Relaxed crystal structures

LiMg2Pt3Sb3 (P3m1), relaxed in r2SCAN:
{"group": "P3m1", "cell": {"a": 4.417, "c": 10.825}, "sites": [["Li", "1a", 0, 0, 0], ["Mg", "1c", "2/3", "1/3", 0.3307], ["Mg", "1b", "1/3", "2/3", 0.6662], ["Pt", "1a", 0, 0, 0.2494], ["Pt", "1c", "2/3", "1/3", 0.5844], ["Pt", "1b", "1/3", "2/3", 0.9127], ["Sb", "1a", 0, 0, 0.4987], ["Sb", "1c", "2/3", "1/3", 0.8385], ["Sb", "1b", "1/3", "2/3", 0.1595]]}

NaPtSb (F-43m), relaxed in r2SCAN:
{"group": "F-43m", "cell": {"a": 6.389}, "sites": [["Na", "4a", 0, 0, 0], ["Sb", "4b", 0.5, 0.5, 0.5], ["Pt", "4c", 0.25, 0.25, 0.25]]}

LiMgPt2Sb2 (R3m), relaxed in r2SCAN:
{"group": "R3m", "cell": {"a": 4.399, "c": 21.574}, "sites": [["Li", "3a", 0, 0, 0], ["Mg", "3a", 0, 0, 0.4986], ["Pt", "3a", 0, 0, 0.1253], ["Pt", "3a", 0, 0, 0.6229], ["Sb", "3a", 0, 0, 0.2518], ["Sb", "3a", 0, 0, 0.7465]]}

Mg2Pt2SnSb (R3m), relaxed in r2SCAN:
{"group": "R3m", "cell": {"a": 4.446, "c": 21.854}, "sites": [["Mg", "3a", 0, 0, 0], ["Mg", "3a", 0, 0, 0.5007], ["Pt", "3a", 0, 0, 0.1246], ["Pt", "3a", 0, 0, 0.626], ["Sn", "3a", 0, 0, 0.2493], ["Sb", "3a", 0, 0, 0.7507]]}

Mg3Pt4Sb4 (P-43m), relaxed in r2SCAN:
{"group": "P-43m", "cell": {"a": 6.235}, "sites": [["Mg", "3c", 0, 0.5, 0.5], ["Sb", "1b", 0.5, 0.5, 0.5], ["Sb", "3d", 0.5, 0, 0], ["Pt", "4e", 0.2523, 0.2523, 0.2523]]}
